Relaxed structures: Im-3m W(110) on Fm-3m NbN(100)

7 cells of W(110) on 5 of NbN(100), with [1-10] along [001]; the film is strained by −0.4% and −1.4% in the plane and +0.9% along its normal. The learned potential PET-MAD placed the film on the substrate, for up to three pairs of terminations. DFT then relaxed up to 6 Å on each side of the interface, with the rest of the substrate held and the rest of the film rigid, and the same atoms of each slab alone.

The interface (30 N, 30 Nb and 42 W atoms), relaxed in r2SCAN+rVV10:
102
Lattice="3.1143 3.1143 0 -9.3429 6.2286 0 0 0 38.4" pbc="T T F"
N -3.106 3.116 6.739
N 0.008 3.116 6.739
N -9.335 6.23 6.739
N -6.221 6.23 6.739
N -3.106 6.23 6.739
Nb -1.551 1.558 7.015
Nb -4.666 4.672 7.015
Nb -1.551 4.672 7.015
Nb -7.78 7.786 7.015
Nb -4.666 7.786 7.015
Nb 0.001 0.001 8.937
Nb -3.114 3.116 8.937
Nb 0.001 3.116 8.937
Nb -6.228 6.23 8.937
Nb -3.113 6.23 8.937
N -1.556 1.559 9.125
N 1.558 1.559 9.125
N -4.67 4.673 9.125
N -1.556 4.673 9.125
N -4.67 7.788 9.125
N 0 0 11.291
Nb -1.557 1.557 11.291
Nb 1.557 1.557 11.291
N -3.114 3.114 11.291
N 0 3.114 11.291
Nb -4.671 4.671 11.291
Nb -1.557 4.671 11.291
N -6.229 6.229 11.291
N -3.114 6.229 11.291
Nb -4.671 7.786 11.291
N -1.574 1.466 13.382
N 1.59 1.772 13.419
Nb -9.159 6.278 13.444
N -4.687 7.613 13.396
Nb -0.125 3.114 13.534
Nb -2.973 3.248 13.481
N -4.791 4.658 13.451
N -1.317 4.875 13.461
Nb -3.087 6.06 13.53
Nb -6.44 6.24 13.475
Nb -4.69 7.915 15.542
Nb -1.456 1.633 15.555
Nb -4.519 4.669 15.575
Nb -1.635 4.677 15.604
Nb -7.8 7.756 15.595
N 3.082 3.125 15.679
N 0.056 3.205 15.725
N -6.166 6.24 15.691
N -3.113 3.04 15.764
N -3.104 6.335 15.753
N -1.475 1.538 17.699
N 1.573 1.574 17.664
N -4.71 7.864 17.682
N -4.606 4.657 17.929
N -1.588 4.736 17.935
Nb -3.043 3.074 18.043
Nb -6.177 6.208 18.047
Nb -3.155 6.311 18.049
Nb -0.023 3.175 18.061
Nb 0.008 0.019 18.246
W -4.492 4.535 20.132
W -1.697 4.859 20.134
W -2.121 2.167 20.426
W -4.062 7.226 20.425
W 0.531 2.634 20.579
W -6.71 6.761 20.575
W 0.025 0.027 20.754
W -3.317 3.365 22.527
W -2.866 6.028 22.527
W -0.661 3.824 22.669
W -5.522 5.571 22.669
W -1.119 1.167 22.795
W -5.063 8.228 22.794
W 1.581 1.583 22.856
W -2.221 2.27 24.946
W -4.414 4.463 24.899
W -1.769 4.931 24.899
W -3.962 7.125 24.945
W 0.023 0.026 25.003
W 0.453 2.71 24.983
W -6.635 6.685 24.982
W -1.089 1.138 27.207
W 1.58 1.583 27.207
W -3.314 3.363 27.207
W -0.644 3.808 27.207
W -5.538 5.587 27.207
W -2.869 6.032 27.207
W -5.093 8.257 27.207
W 0.026 0.025 29.45
W -2.199 2.249 29.45
W 0.471 2.694 29.45
W -4.423 4.474 29.45
W -1.754 4.918 29.45
W -6.648 6.698 29.45
W -3.978 7.143 29.45
W -1.084 1.134 31.621
W -3.309 3.358 31.621
W -0.639 3.803 31.621
W -5.533 5.583 31.621
W -2.864 6.027 31.621
W -7.758 7.807 31.621
W -5.088 8.252 31.621

The slab of Fm-3m NbN(100) alone (30 N and 30 Nb atoms), relaxed in r2SCAN+rVV10:
60
Lattice="3.1143 3.1143 0 -9.3429 6.2286 0 0 0 25.6" pbc="T T F"
N -3.106 3.116 7.151
N 0.008 3.116 7.151
N -9.335 6.23 7.151
N -6.221 6.23 7.151
N -3.106 6.23 7.151
Nb -1.551 1.558 7.427
Nb -4.666 4.672 7.427
Nb -1.551 4.672 7.427
Nb -7.78 7.786 7.427
Nb -4.666 7.786 7.427
Nb 0.001 0.001 9.349
Nb -3.114 3.116 9.349
Nb 0.001 3.116 9.349
Nb -6.228 6.23 9.349
Nb -3.113 6.23 9.349
N -1.556 1.559 9.537
N 1.558 1.559 9.537
N -4.67 4.673 9.537
N -1.556 4.673 9.537
N -4.67 7.788 9.537
N 0 0 11.702
Nb -1.557 1.557 11.702
Nb 1.557 1.557 11.702
N -3.114 3.114 11.702
N 0 3.114 11.702
Nb -4.671 4.671 11.702
Nb -1.557 4.671 11.702
N -6.229 6.229 11.702
N -3.114 6.229 11.702
Nb -4.671 7.786 11.702
Nb -2.861 2.83 13.77
Nb 0.272 2.87 13.794
Nb -5.932 5.948 13.782
Nb -2.912 5.995 13.81
Nb -6.058 9.095 13.821
N -1.34 4.433 13.941
N -7.555 7.49 13.925
N -4.457 7.583 13.919
N -1.318 1.336 13.979
N -4.418 4.387 13.954
N 0.168 2.904 16.048
N -2.963 2.951 16.028
N -6.102 5.944 16.016
N -2.954 6.137 16.048
N -9.15 6.206 16.047
Nb -7.482 7.644 16.131
Nb -4.667 7.627 16.117
Nb -1.453 1.409 16.193
Nb -4.447 4.521 16.174
Nb -1.416 4.517 16.168
Nb -2.908 2.891 18.139
Nb 0.183 2.943 18.13
Nb -5.984 5.994 18.111
Nb -2.937 6.005 18.122
Nb -6.111 9.177 18.123
N -7.612 7.574 18.411
N -4.486 7.614 18.397
N -1.369 1.373 18.528
N -4.473 4.442 18.484
N -1.375 4.48 18.483

The strained slab of Im-3m W(110) alone (42 W atoms), relaxed in r2SCAN+rVV10:
42
Lattice="3.1143 3.1143 0 -9.3429 6.2286 0 0 0 25.6" pbc="T T F"
W -0.001 0.03 7.218
W -2.226 2.255 7.218
W 0.443 2.699 7.218
W -4.45 4.479 7.218
W -1.781 4.924 7.218
W -6.675 6.704 7.218
W -4.005 7.148 7.218
W -1.115 1.143 9.412
W 1.554 1.588 9.412
W -3.339 3.368 9.412
W -0.67 3.813 9.412
W -5.564 5.593 9.412
W -2.895 6.037 9.412
W -5.119 8.262 9.412
W -0.003 0.032 11.673
W -2.228 2.256 11.673
W 0.442 2.701 11.673
W -4.452 4.481 11.673
W -1.783 4.925 11.673
W -6.677 6.705 11.673
W -4.007 7.15 11.673
W -1.116 1.144 13.928
W 1.554 1.589 13.928
W -3.34 3.369 13.928
W -0.671 3.813 13.928
W -5.565 5.593 13.928
W -2.895 6.038 13.928
W -5.12 8.262 13.928
W -0.001 0.031 16.17
W -2.225 2.255 16.17
W 0.444 2.7 16.17
W -4.45 4.479 16.17
W -1.781 4.924 16.17
W -6.674 6.704 16.17
W -4.005 7.149 16.17
W -1.111 1.139 18.341
W 1.558 1.584 18.341
W -3.335 3.364 18.341
W -0.666 3.809 18.341
W -5.56 5.588 18.341
W -2.89 6.033 18.341
W -5.115 8.258 18.341
